Relaxed structures from a DFT study of O on C's site at the Si core of the basal 30° Shockley partial in SiC (P63mc)

They can include metastable forms and reference structures, such as a clean host or a free molecule. Learned potentials proposed many of the starting structures, and made any amorphous part.

The defect in the dipole's cell (C447OSi448), relaxed in r2SCAN:
896
Lattice="19.1785 -20.1684 -0.681 18.2296 20.1684 0.7312 0 0 12.3107" pbc="T T T"
O 20.596 -10.811 -0.172
Si 11.869 0.265 0.047
Si 20.818 -2.195 0.135
C 15.396 -0.33 0.087
C 17.267 -17.965 0.186
Si 20.832 -17.343 0.189
C 20.878 -15.451 0.233
Si 19.084 -14.854 0.245
Si 20.85 -12.433 0.175
C 20.897 -5.344 0.24
Si 19.108 -4.725 0.229
C 19.052 -2.83 0.159
C 24.434 -2.792 0.191
Si 15.493 -2.219 0.193
Si 26.21 -2.132 0.202
C 15.551 -15.438 0.279
C 19.09 -12.983 0.26
C 24.493 -12.921 0.32
Si 15.589 -12.29 0.314
C 15.612 -10.405 0.316
Si 17.4 -9.775 0.288
C 17.372 -7.881 0.286
C 22.738 -7.784 0.346
Si 15.59 -7.263 0.295
Si 20.935 -7.234 0.302
C 15.567 -5.377 0.27
Si 13.786 -4.756 0.309
Si 24.476 -4.686 0.288
C 13.744 -2.863 0.275
Si 10.251 -2.318 0.337
C 13.808 -12.904 0.357
Si 26.284 -12.302 0.37
C 10.261 -10.39 0.423
C 26.281 -10.398 0.406
Si 12.042 -9.774 0.37
C 12.037 -7.892 0.351
Si 10.256 -7.285 0.414
Si 26.286 -7.206 0.408
C 10.252 -5.413 0.419
C 26.282 -5.294 0.369
Si 28.066 -9.765 0.463
Si 22.659 -9.654 0.533
C 28.067 -7.853 0.488
Si 8.481 -4.785 0.495
Si 29.895 -4.698 0.55
C 8.488 -2.906 0.535
C 31.673 -5.351 0.602
C 29.94 -2.8 0.607
Si 8.667 0.248 0.593
C 3.22 -2.846 0.666
Si 4.999 -2.223 0.65
Si 31.754 -2.192 0.692
C 5.073 -0.329 0.749
C 31.88 -0.298 0.836
Si 3.324 0.309 0.776
Si 35.419 0.315 0.835
Si 30.143 0.345 0.91
C 3.423 2.199 0.872
Si 7.048 2.789 0.939
C 8.846 2.116 0.991
C 30.202 2.243 1.022
Si 33.738 2.841 0.957
C 7.085 4.688 0.999
Si 5.298 5.342 0.964
Si 28.481 2.974 1.139
Si 10.696 5.299 1.128
Si 32.017 5.374 1.063
C 10.687 7.213 1.132
C 28.491 4.829 1.159
Si 26.711 5.423 1.238
C 26.71 7.3 1.229
Si 12.47 7.854 1.213
Si 28.49 7.906 1.168
C 12.463 9.754 1.224
Si 24.928 10.4 1.225
C 24.93 12.281 1.221
C 24.998 2.256 1.315
C 12.496 4.685 1.263
C 23.182 4.756 1.322
Si 16.076 5.35 1.331
Si 21.404 5.374 1.344
C 16.051 7.246 1.288
C 21.384 7.266 1.311
Si 17.827 7.876 1.307
Si 23.154 7.898 1.284
C 17.818 9.765 1.295
C 23.151 9.777 1.265
Si 14.248 10.389 1.267
Si 19.597 10.399 1.294
C 14.253 12.29 1.286
C 19.604 12.292 1.3
Si 12.472 12.923 1.255
Si 17.828 12.914 1.31
Si 23.16 12.908 1.269
C 17.853 14.803 1.341
C 23.175 14.791 1.3
Si 16.081 15.436 1.341
Si 21.411 15.429 1.337
Si 25.074 0.357 1.439
C 14.34 2.19 1.425
C 19.706 2.218 1.43
Si 12.523 2.787 1.357
Si 17.918 2.838 1.429
Si 23.223 2.868 1.372
C 17.865 4.727 1.361
C 16.132 17.331 1.401
Si 17.922 17.96 1.417
C 23.343 -0.292 1.53
Si 19.807 0.323 1.537
C 18.002 19.855 1.493
C 18.06 -0.319 1.576
Si 14.453 0.299 1.601
C 19.929 -17.965 1.715
Si 18.162 -17.342 1.737
C 16.394 -2.843 1.732
C 21.731 -2.815 1.698
Si 18.151 -2.207 1.687
Si 23.503 -2.175 1.695
C 12.664 -0.351 1.695
C 18.209 -15.459 1.79
Si 16.449 -14.805 1.815
Si 21.781 -14.802 1.776
C 16.485 -12.907 1.841
C 21.785 -12.86 1.766
Si 18.276 -12.283 1.81
Si 23.603 -12.271 1.849
C 18.385 -10.388 1.785
Si 20.257 -9.678 1.849
C 14.701 -7.882 1.84
C 20.042 -7.812 1.849
Si 18.256 -7.24 1.819
C 18.227 -5.354 1.78
C 23.59 -5.31 1.839
Si 16.444 -4.735 1.791
Si 21.786 -4.709 1.781
C 27.208 -2.717 1.822
Si 12.83 -2.234 1.807
Si 12.928 -12.274 1.906
C 12.937 -10.397 1.898
C 23.662 -10.386 1.943
Si 14.717 -9.772 1.854
Si 25.417 -9.751 1.949
C 25.399 -7.837 1.942
Si 12.919 -7.267 1.878
Si 23.617 -7.198 1.891
C 12.898 -5.38 1.864
Si 11.117 -4.758 1.942
Si 27.193 -4.65 1.913
Si 9.367 -9.774 1.97
C 9.364 -7.898 1.958
Si 7.591 -7.276 2.02
Si 28.967 -7.222 2.044
C 7.6 -5.4 2.044
C 11.069 -2.832 1.95
C 28.977 -5.316 2.059
Si 5.84 -4.75 2.105
Si 7.665 -2.258 2.117
Si 29.053 -2.158 2.148
Si 32.581 -4.723 2.164
C 5.877 -2.856 2.163
C 32.632 -2.826 2.23
Si 2.348 -2.211 2.216
C 7.825 -0.365 2.196
Si 34.431 -2.204 2.267
C 2.419 -0.316 2.293
Si 0.666 0.314 2.314
Si 6.023 0.289 2.277
Si 27.637 0.553 2.347
C 34.52 -0.31 2.364
Si 32.762 0.327 2.4
C 6.121 2.179 2.445
Si 4.338 2.825 2.428
C 29.275 -0.291 2.455
C 32.844 2.217 2.491
C 4.384 4.725 2.485
Si 9.779 2.729 2.622
Si 31.092 2.862 2.562
C 9.788 4.648 2.63
C 31.126 4.751 2.609
Si 7.997 5.313 2.564
C 8.004 7.225 2.593
C 27.62 2.372 2.702
Si 29.371 5.42 2.69
C 29.38 7.297 2.698
Si 9.79 7.853 2.662
C 9.786 9.758 2.691
Si 25.852 2.921 2.824
C 25.828 4.794 2.796
Si 13.394 5.33 2.804
Si 24.054 5.399 2.844
C 13.373 7.232 2.767
C 24.044 7.284 2.82
Si 15.153 7.866 2.815
Si 20.493 7.885 2.847
Si 25.819 7.905 2.775
C 15.143 9.759 2.812
C 20.486 9.771 2.831
C 25.817 9.779 2.756
Si 11.569 10.393 2.754
Si 16.925 10.394 2.832
Si 22.263 10.403 2.809
C 11.57 12.301 2.779
C 16.932 12.29 2.845
C 22.268 12.291 2.81
Si 15.152 12.914 2.835
Si 20.496 12.914 2.84
C 11.606 2.137 2.898
C 22.356 2.234 2.931
C 15.19 4.714 2.871
C 20.527 4.738 2.895
Si 18.745 5.362 2.892
C 18.72 7.256 2.853
C 15.178 14.806 2.865
C 20.517 14.8 2.871
Si 18.749 15.434 2.889
C 18.795 17.327 2.946
C 26.057 -0.241 2.992
Si 22.446 0.34 3.049
C 17.038 2.207 2.978
Si 15.239 2.825 2.952
Si 20.576 2.85 2.954
C 15.405 -0.333 3.133
C 20.7 -0.307 3.096
Si 17.15 0.312 3.09
C 19.052 -2.828 3.241
Si 20.817 -2.194 3.218
C 17.266 -17.965 3.266
Si 20.836 -17.331 3.262
C 20.888 -15.433 3.31
Si 19.112 -14.809 3.325
Si 17.428 -9.771 3.337
C 15.568 -5.376 3.343
C 20.904 -5.335 3.333
Si 19.108 -4.722 3.309
C 13.745 -2.867 3.332
C 24.452 -2.775 3.272
Si 15.493 -2.221 3.258
Si 26.239 -2.111 3.287
Si 11.792 0.256 3.296
C 15.553 -15.434 3.353
C 13.814 -12.901 3.431
C 19.145 -12.913 3.351
C 24.49 -12.918 3.394
Si 15.597 -12.285 3.385
Si 20.923 -12.274 3.353
C 15.628 -10.401 3.373
C 20.968 -10.395 3.428
Si 12.043 -9.774 3.442
C 12.037 -7.892 3.427
C 17.375 -7.878 3.354
C 22.716 -7.854 3.416
Si 15.592 -7.263 3.369
Si 20.932 -7.219 3.384
C 26.287 -5.291 3.448
Si 13.787 -4.758 3.382
Si 24.485 -4.674 3.372
C 10.261 -10.388 3.499
C 26.306 -10.399 3.492
Si 22.745 -9.76 3.454
Si 28.08 -9.765 3.548
Si 10.256 -7.286 3.481
Si 26.293 -7.204 3.487
C 10.251 -5.415 3.49
C 28.073 -7.852 3.568
Si 8.478 -4.79 3.583
Si 29.894 -4.699 3.633
C 8.475 -2.916 3.645
Si 10.23 -2.316 3.597
C 31.673 -5.351 3.68
C 3.221 -2.845 3.737
C 29.936 -2.802 3.698
Si 5 -2.221 3.719
Si 31.748 -2.188 3.776
C 5.082 -0.326 3.792
Si 3.328 0.312 3.833
Si 8.593 0.264 3.842
C 31.86 -0.294 3.932
Si 35.421 0.315 3.914
C 3.426 2.204 3.946
Si 30.102 0.353 4.005
Si 7.034 2.806 4.025
Si 33.739 2.844 4.032
Si 5.295 5.349 4.044
C 8.81 2.14 4.087
C 30.204 2.241 4.106
C 7.077 4.698 4.078
Si 32.02 5.376 4.139
Si 7.109 7.866 4.128
C 10.218 -0.506 4.16
Si 28.474 2.93 4.226
C 28.486 4.805 4.24
Si 10.697 5.299 4.202
C 10.688 7.214 4.209
Si 28.489 7.908 4.245
C 12.501 4.689 4.334
Si 26.713 5.417 4.316
C 26.711 7.297 4.306
Si 12.471 7.853 4.29
C 12.464 9.754 4.302
C 23.15 9.778 4.342
Si 14.248 10.39 4.345
Si 24.927 10.401 4.302
C 24.931 12.283 4.297
Si 12.472 12.923 4.333
Si 23.16 12.909 4.344
C 24.998 2.265 4.389
Si 12.536 2.797 4.428
Si 23.224 2.869 4.447
C 17.863 4.726 4.439
C 23.182 4.757 4.399
Si 16.074 5.349 4.409
Si 21.404 5.375 4.421
C 16.05 7.246 4.366
C 21.384 7.267 4.388
Si 17.827 7.876 4.385
Si 23.154 7.898 4.361
C 17.817 9.765 4.373
Si 19.596 10.399 4.372
C 14.253 12.29 4.364
C 19.604 12.292 4.378
Si 17.828 12.914 4.388
C 17.853 14.803 4.419
C 23.175 14.792 4.373
Si 16.081 15.436 4.419
Si 21.411 15.43 4.412
Si 25.114 0.374 4.499
C 14.357 2.192 4.497
C 19.703 2.218 4.509
Si 17.915 2.837 4.508
C 16.133 17.331 4.478
Si 17.922 17.96 4.495
C 23.364 -0.282 4.591
Si 19.797 0.323 4.617
C 18.002 19.855 4.572
C 18.042 -0.318 4.658
Si 14.537 0.298 4.664
C 19.933 -17.96 4.789
Si 18.166 -17.332 4.809
C 16.385 -2.841 4.811
C 21.738 -2.811 4.777
Si 18.145 -2.206 4.766
Si 23.509 -2.165 4.77
C 12.848 -0.366 4.751
C 18.215 -15.442 4.859
Si 16.446 -14.805 4.891
Si 21.79 -14.809 4.864
C 16.474 -12.912 4.919
C 21.82 -12.913 4.886
Si 18.255 -12.288 4.895
Si 23.608 -12.289 4.938
C 18.272 -10.4 4.899
Si 14.724 -9.777 4.922
Si 20.048 -9.763 4.92
C 14.712 -7.893 4.915
C 20.037 -7.866 4.913
Si 18.253 -7.25 4.891
C 12.931 -5.419 4.941
C 18.226 -5.361 4.858
C 23.588 -5.327 4.907
Si 16.44 -4.736 4.869
Si 21.791 -4.704 4.863
C 27.2 -2.727 4.904
Si 12.875 -2.261 4.88
Si 12.928 -12.273 4.98
C 12.939 -10.395 4.969
C 23.629 -10.393 4.992
Si 9.367 -9.77 5.046
Si 25.407 -9.756 5.019
C 9.367 -7.89 5.036
C 25.395 -7.842 5.015
Si 12.935 -7.286 4.954
Si 23.605 -7.223 4.957
Si 11.157 -4.837 5.016
Si 27.192 -4.653 4.993
C 11.169 -3.008 5.019
Si 7.59 -7.277 5.098
Si 28.968 -7.223 5.124
C 7.592 -5.405 5.124
C 28.975 -5.319 5.139
Si 5.83 -4.756 5.183
Si 32.583 -4.725 5.241
C 5.844 -2.869 5.242
Si 7.603 -2.251 5.199
Si 29.024 -2.146 5.227
C 32.637 -2.83 5.305
Si 2.355 -2.21 5.293
Si 34.433 -2.204 5.344
C 7.614 -0.357 5.296
C 2.438 -0.314 5.368
C 34.526 -0.31 5.439
Si 0.675 0.316 5.389
Si 5.929 0.303 5.369
C 29.162 -0.261 5.516
Si 32.773 0.329 5.469
C 6.1 2.189 5.526
Si 4.332 2.832 5.509
C 32.847 2.22 5.567
Si 31.096 2.864 5.635
C 4.387 4.721 5.565
Si 8 5.313 5.641
Si 9.798 2.742 5.69
C 9.794 4.654 5.707
C 31.127 4.753 5.683
C 8.004 7.224 5.673
Si 9.791 7.851 5.741
C 27.59 2.374 5.775
Si 29.372 5.423 5.758
C 13.371 7.23 5.846
C 29.38 7.299 5.771
C 9.791 9.757 5.775
C 25.817 9.781 5.832
Si 11.571 10.393 5.835
C 10.244 -0.515 5.9
Si 25.837 2.931 5.898
C 25.822 4.8 5.875
Si 13.391 5.327 5.885
Si 24.051 5.403 5.922
C 18.721 7.256 5.93
C 24.042 7.286 5.898
Si 15.152 7.865 5.894
Si 20.494 7.885 5.925
Si 25.818 7.906 5.851
C 15.142 9.758 5.89
C 20.487 9.771 5.908
Si 16.924 10.393 5.91
Si 22.263 10.403 5.887
C 11.571 12.301 5.859
C 16.932 12.29 5.923
C 22.27 12.292 5.888
Si 15.153 12.914 5.913
Si 20.497 12.915 5.917
C 15.179 14.805 5.943
C 20.519 14.802 5.948
C 25.948 -0.282 6.048
C 11.637 2.155 5.958
C 22.359 2.234 6.008
Si 15.235 2.824 6.033
Si 20.578 2.85 6.031
C 15.188 4.714 5.952
C 20.528 4.738 5.972
Si 18.745 5.362 5.969
Si 18.751 15.435 5.966
C 18.799 17.329 6.023
Si 22.457 0.34 6.117
Si 27.59 0.556 6.141
C 17.035 2.207 6.06
C 15.396 -0.329 6.244
C 20.708 -0.308 6.17
Si 11.869 0.266 6.203
Si 17.146 0.313 6.189
C 17.268 -17.961 6.339
Si 20.833 -17.336 6.343
C 19.054 -2.831 6.316
C 24.434 -2.795 6.349
Si 15.493 -2.218 6.349
Si 20.819 -2.196 6.294
C 15.551 -15.436 6.43
C 20.885 -15.446 6.39
Si 19.112 -14.812 6.402
C 19.141 -12.916 6.429
Si 20.925 -12.29 6.427
Si 17.368 -9.772 6.432
C 17.365 -7.879 6.433
Si 15.586 -7.26 6.447
Si 20.923 -7.239 6.449
C 15.565 -5.375 6.424
C 20.9 -5.349 6.405
Si 19.108 -4.726 6.386
Si 24.476 -4.691 6.446
C 13.744 -2.862 6.43
Si 26.21 -2.133 6.359
C 13.805 -12.904 6.509
C 24.5 -12.926 6.479
Si 15.584 -12.289 6.465
C 15.593 -10.404 6.462
C 20.936 -10.399 6.452
Si 12.039 -9.774 6.518
Si 22.717 -9.76 6.508
C 12.037 -7.892 6.504
C 22.709 -7.857 6.491
C 26.283 -5.295 6.526
Si 13.785 -4.755 6.464
Si 10.251 -2.318 6.492
C 10.259 -10.39 6.574
C 26.29 -10.401 6.567
Si 28.071 -9.766 6.625
C 28.068 -7.853 6.645
Si 10.256 -7.285 6.568
Si 26.287 -7.208 6.564
C 10.252 -5.413 6.574
Si 8.481 -4.785 6.649
Si 29.896 -4.698 6.706
C 8.488 -2.906 6.69
Si 8.667 0.248 6.748
C 31.674 -5.351 6.758
C 3.22 -2.846 6.821
C 29.94 -2.801 6.763
Si 4.999 -2.222 6.805
Si 31.754 -2.192 6.847
C 5.073 -0.328 6.904
Si 3.325 0.311 6.931
C 31.879 -0.298 6.99
Si 35.42 0.317 6.989
C 3.424 2.201 7.027
Si 30.142 0.345 7.064
C 8.847 2.115 7.147
Si 7.049 2.788 7.095
Si 33.738 2.843 7.109
Si 5.302 5.339 7.122
C 30.201 2.243 7.176
C 7.088 4.686 7.156
Si 32.016 5.374 7.216
Si 7.11 7.863 7.209
Si 28.48 2.973 7.294
C 28.49 4.829 7.313
Si 10.695 5.298 7.284
C 10.686 7.213 7.29
Si 28.488 7.906 7.321
C 12.495 4.684 7.418
Si 26.71 5.423 7.393
C 16.051 7.246 7.444
C 26.709 7.299 7.383
Si 12.469 7.854 7.37
Si 23.154 7.898 7.439
C 12.462 9.754 7.383
C 23.151 9.777 7.42
Si 14.247 10.389 7.425
Si 19.597 10.399 7.449
Si 24.928 10.4 7.38
C 14.253 12.29 7.443
C 24.93 12.281 7.376
Si 12.472 12.923 7.411
Si 23.16 12.908 7.424
C 24.998 2.255 7.47
Si 12.523 2.787 7.512
Si 23.223 2.868 7.528
C 17.865 4.727 7.516
C 23.182 4.756 7.477
Si 16.076 5.35 7.486
Si 21.404 5.374 7.499
C 21.384 7.266 7.466
Si 17.827 7.876 7.463
C 17.818 9.765 7.451
C 19.604 12.292 7.456
Si 17.828 12.914 7.466
C 17.853 14.803 7.496
C 23.175 14.791 7.455
Si 16.081 15.436 7.496
Si 21.411 15.43 7.492
Si 25.073 0.356 7.594
C 14.34 2.19 7.58
C 19.705 2.218 7.585
Si 17.917 2.838 7.584
C 16.132 17.331 7.556
Si 17.922 17.961 7.571
C 18.002 19.856 7.646
C 18.06 -0.321 7.732
C 23.342 -0.294 7.685
Si 19.807 0.323 7.693
Si 18.152 -2.21 7.843
Si 14.453 0.299 7.757
C 19.928 -17.967 7.866
Si 18.163 -17.336 7.885
C 18.211 -15.446 7.934
Si 21.791 -14.824 7.937
C 18.228 -5.365 7.935
Si 16.444 -4.739 7.946
Si 21.783 -4.72 7.941
C 16.395 -2.846 7.887
C 21.731 -2.823 7.857
Si 23.502 -2.178 7.851
C 12.663 -0.351 7.85
Si 16.442 -14.81 7.967
C 16.466 -12.917 7.995
C 21.818 -12.928 7.958
Si 18.245 -12.294 7.968
Si 23.602 -12.292 8.016
C 12.922 -10.398 8.048
C 18.25 -10.405 7.968
Si 14.692 -9.772 8.001
Si 20.031 -9.77 7.959
C 14.697 -7.881 7.994
C 20.031 -7.874 7.986
Si 12.916 -7.266 8.032
Si 18.249 -7.253 7.968
Si 23.599 -7.228 8.035
C 12.897 -5.379 8.02
C 23.584 -5.331 7.987
C 27.209 -2.719 7.978
Si 12.83 -2.234 7.962
Si 12.92 -12.276 8.058
C 23.602 -10.395 8.062
Si 9.368 -9.774 8.124
Si 25.386 -9.759 8.096
C 9.365 -7.898 8.113
C 25.387 -7.846 8.092
Si 11.116 -4.758 8.097
Si 27.193 -4.652 8.07
C 11.069 -2.832 8.105
Si 7.592 -7.276 8.175
Si 28.965 -7.223 8.201
C 7.6 -5.401 8.199
C 28.977 -5.317 8.215
Si 5.84 -4.751 8.26
Si 32.582 -4.723 8.319
C 5.877 -2.857 8.318
Si 7.666 -2.259 8.272
Si 29.053 -2.158 8.303
C 32.632 -2.826 8.385
Si 2.348 -2.211 8.37
Si 34.431 -2.204 8.422
C 7.827 -0.367 8.351
C 2.419 -0.317 8.447
Si 6.026 0.286 8.433
C 34.52 -0.31 8.517
Si 0.666 0.313 8.467
Si 27.636 0.553 8.502
C 29.275 -0.291 8.61
Si 32.761 0.327 8.554
C 6.125 2.174 8.601
C 32.843 2.216 8.644
Si 4.343 2.817 8.585
C 4.393 4.711 8.643
Si 31.091 2.86 8.716
Si 7.997 5.312 8.721
Si 9.78 2.728 8.778
C 9.788 4.647 8.786
C 31.123 4.749 8.761
Si 29.369 5.419 8.844
C 8.001 7.225 8.755
Si 9.787 7.851 8.821
C 27.62 2.372 8.858
C 13.373 7.231 8.923
C 29.374 7.296 8.852
Si 25.819 7.905 8.93
C 9.778 9.757 8.856
C 25.818 9.778 8.911
Si 11.564 10.393 8.914
C 11.568 12.3 8.936
Si 25.852 2.92 8.979
C 15.19 4.714 9.026
C 25.828 4.794 8.951
Si 13.393 5.33 8.96
Si 18.745 5.362 9.048
Si 24.055 5.399 9
C 18.721 7.256 9.008
C 24.044 7.284 8.975
Si 15.153 7.866 8.971
Si 20.494 7.885 9.003
C 15.143 9.759 8.968
C 20.486 9.771 8.986
Si 16.925 10.394 8.988
Si 22.263 10.403 8.964
C 16.932 12.29 9
C 22.269 12.291 8.966
Si 15.153 12.914 8.99
Si 20.496 12.914 8.995
C 15.178 14.806 9.021
C 20.517 14.8 9.026
Si 18.75 15.434 9.044
C 26.056 -0.243 9.147
C 11.606 2.136 9.054
C 17.037 2.207 9.133
C 22.356 2.233 9.087
Si 15.239 2.824 9.108
Si 20.576 2.85 9.11
C 20.527 4.738 9.05
C 18.795 17.328 9.1
Si 17.15 0.311 9.246
Si 22.446 0.338 9.204
C 15.405 -0.335 9.288
C 20.699 -0.309 9.251
C 17.266 -17.966 9.414
Si 20.832 -17.347 9.416
C 19.052 -2.836 9.397
C 24.451 -2.78 9.421
Si 15.494 -2.224 9.414
Si 20.815 -2.196 9.372
Si 26.239 -2.113 9.441
C 20.881 -15.461 9.462
C 15.547 -15.441 9.504
Si 19.107 -14.824 9.477
C 19.132 -12.927 9.502
Si 15.572 -12.293 9.537
Si 20.918 -12.313 9.485
C 15.57 -10.408 9.53
C 20.918 -10.416 9.475
Si 17.332 -9.776 9.494
C 17.364 -7.883 9.511
Si 15.585 -7.261 9.526
Si 20.923 -7.263 9.533
C 15.566 -5.377 9.499
C 20.894 -5.366 9.489
Si 13.786 -4.758 9.537
Si 19.107 -4.733 9.465
Si 24.482 -4.681 9.519
C 13.745 -2.867 9.487
Si 11.792 0.255 9.451
C 13.798 -12.907 9.585
C 24.486 -12.915 9.565
Si 26.277 -12.303 9.609
Si 12.04 -9.774 9.599
Si 22.692 -9.762 9.597
C 12.037 -7.893 9.584
C 22.708 -7.861 9.573
Si 10.256 -7.287 9.637
Si 26.284 -7.211 9.64
C 10.251 -5.416 9.645
C 26.284 -5.297 9.6
C 10.259 -10.389 9.656
C 26.257 -10.4 9.655
Si 28.054 -9.766 9.707
C 28.064 -7.854 9.722
Si 8.478 -4.791 9.739
C 31.673 -5.351 9.835
Si 29.894 -4.699 9.788
C 8.476 -2.917 9.801
Si 10.23 -2.316 9.753
C 3.221 -2.846 9.892
C 29.936 -2.802 9.853
Si 5 -2.223 9.875
Si 31.749 -2.188 9.932
C 5.083 -0.329 9.947
Si 3.329 0.307 9.988
Si 8.594 0.263 9.997
C 31.86 -0.294 10.087
Si 35.421 0.314 10.066
C 3.427 2.196 10.101
Si 30.102 0.353 10.16
C 8.811 2.139 10.243
Si 7.035 2.803 10.18
Si 33.736 2.84 10.185
C 7.078 4.697 10.235
Si 5.295 5.346 10.203
C 10.218 -0.506 10.315
C 30.205 2.241 10.261
Si 32.014 5.372 10.293
Si 28.474 2.929 10.381
C 28.486 4.804 10.396
Si 10.697 5.298 10.358
C 10.687 7.213 10.365
Si 12.47 7.853 10.446
Si 28.488 7.907 10.401
C 24.998 2.265 10.544
C 12.501 4.689 10.489
Si 26.712 5.417 10.472
C 16.051 7.245 10.521
C 21.384 7.267 10.543
C 26.71 7.296 10.462
Si 17.827 7.876 10.541
Si 23.155 7.898 10.516
C 12.463 9.753 10.459
C 17.818 9.765 10.528
C 23.151 9.778 10.498
Si 14.247 10.389 10.501
Si 19.597 10.399 10.527
Si 24.929 10.401 10.457
C 14.253 12.29 10.52
C 19.604 12.292 10.534
C 24.931 12.282 10.453
Si 12.472 12.923 10.488
Si 17.828 12.914 10.544
Si 23.16 12.909 10.5
C 23.176 14.792 10.528
Si 12.536 2.797 10.583
Si 23.224 2.869 10.603
C 17.863 4.726 10.594
C 23.182 4.756 10.554
Si 16.075 5.349 10.565
Si 21.404 5.375 10.576
C 17.853 14.803 10.574
Si 16.082 15.436 10.574
Si 21.411 15.43 10.568
C 16.133 17.331 10.633
Si 17.922 17.96 10.65
C 23.364 -0.284 10.745
Si 25.113 0.374 10.654
C 14.357 2.192 10.652
C 19.703 2.217 10.664
Si 17.915 2.836 10.663
C 18.002 19.854 10.726
C 18.042 -0.319 10.812
Si 14.538 0.298 10.819
Si 19.797 0.322 10.772
C 19.931 -17.968 10.946
Si 19.946 -9.847 10.931
C 21.735 -2.815 10.927
Si 18.145 -2.208 10.92
Si 23.507 -2.169 10.921
C 12.848 -0.366 10.907
Si 18.161 -17.346 10.96
C 18.202 -15.462 11.006
Si 16.435 -14.817 11.043
Si 21.791 -14.849 11.003
C 21.815 -12.971 11.01
Si 18.22 -12.315 11.037
C 18.195 -10.42 11.014
C 18.232 -5.378 11.014
Si 16.442 -4.744 11.025
Si 21.787 -4.71 11.011
C 16.387 -2.846 10.966
Si 12.875 -2.261 11.036
C 16.449 -12.926 11.066
Si 12.925 -12.275 11.139
Si 23.578 -12.283 11.106
C 12.934 -10.397 11.133
Si 14.714 -9.779 11.091
C 14.711 -7.895 11.075
C 20.045 -7.947 11.087
Si 12.935 -7.287 11.112
Si 18.253 -7.272 11.055
Si 23.608 -7.209 11.109
C 12.931 -5.419 11.097
C 23.587 -5.318 11.054
Si 27.19 -4.655 11.146
C 27.199 -2.728 11.058
C 23.51 -10.378 11.201
Si 9.368 -9.77 11.204
Si 25.342 -9.755 11.195
C 9.368 -7.89 11.192
C 25.386 -7.843 11.171
Si 11.157 -4.838 11.171
C 11.169 -3.008 11.175
Si 7.59 -7.278 11.254
Si 28.964 -7.224 11.277
C 7.592 -5.405 11.28
C 28.974 -5.32 11.293
Si 5.83 -4.757 11.338
Si 32.583 -4.724 11.396
C 5.845 -2.871 11.398
Si 7.603 -2.252 11.354
Si 2.355 -2.212 11.448
Si 29.023 -2.146 11.382
C 32.637 -2.829 11.46
Si 34.433 -2.204 11.499
C 7.616 -0.359 11.451
C 2.438 -0.317 11.524
Si 0.674 0.31 11.545
Si 5.93 0.3 11.524
C 34.527 -0.31 11.593
Si 32.774 0.329 11.624
C 29.162 -0.261 11.671
C 6.102 2.184 11.681
C 32.848 2.219 11.723
Si 4.336 2.822 11.664
C 4.39 4.707 11.72
Si 9.798 2.742 11.845
Si 31.096 2.863 11.791
C 31.126 4.751 11.84
Si 7.999 5.314 11.797
C 8.003 7.225 11.829
C 27.591 2.375 11.931
C 9.794 4.654 11.863
Si 29.372 5.422 11.914
C 29.378 7.298 11.928
Si 9.789 7.851 11.896
C 9.782 9.756 11.926
C 25.822 4.8 12.031
Si 13.392 5.326 12.04
C 13.372 7.229 12.001
Si 15.152 7.865 12.049
Si 25.819 7.906 12.007
C 15.143 9.758 12.045
C 25.818 9.78 11.989
Si 11.566 10.393 11.988
Si 22.263 10.403 12.042
C 11.569 12.3 12.013
C 22.27 12.292 12.043
C 10.245 -0.515 12.056
C 11.637 2.155 12.113
Si 25.837 2.931 12.054
C 15.188 4.713 12.107
C 20.528 4.738 12.127
Si 18.746 5.362 12.125
Si 24.051 5.403 12.077
C 18.721 7.256 12.086
C 24.043 7.286 12.053
Si 20.494 7.885 12.08
C 20.487 9.771 12.064
Si 16.925 10.393 12.065
C 16.932 12.29 12.078
Si 15.153 12.914 12.068
Si 20.497 12.914 12.073
C 15.179 14.805 12.098
C 20.519 14.801 12.103
Si 18.751 15.434 12.122
C 25.949 -0.28 12.203
C 17.035 2.207 12.215
C 22.36 2.233 12.163
Si 15.235 2.823 12.188
Si 20.578 2.849 12.187
C 18.799 17.328 12.178
C 20.708 -0.308 12.323
Si 17.146 0.312 12.343
Si 22.458 0.339 12.272
Si 27.591 0.557 12.297
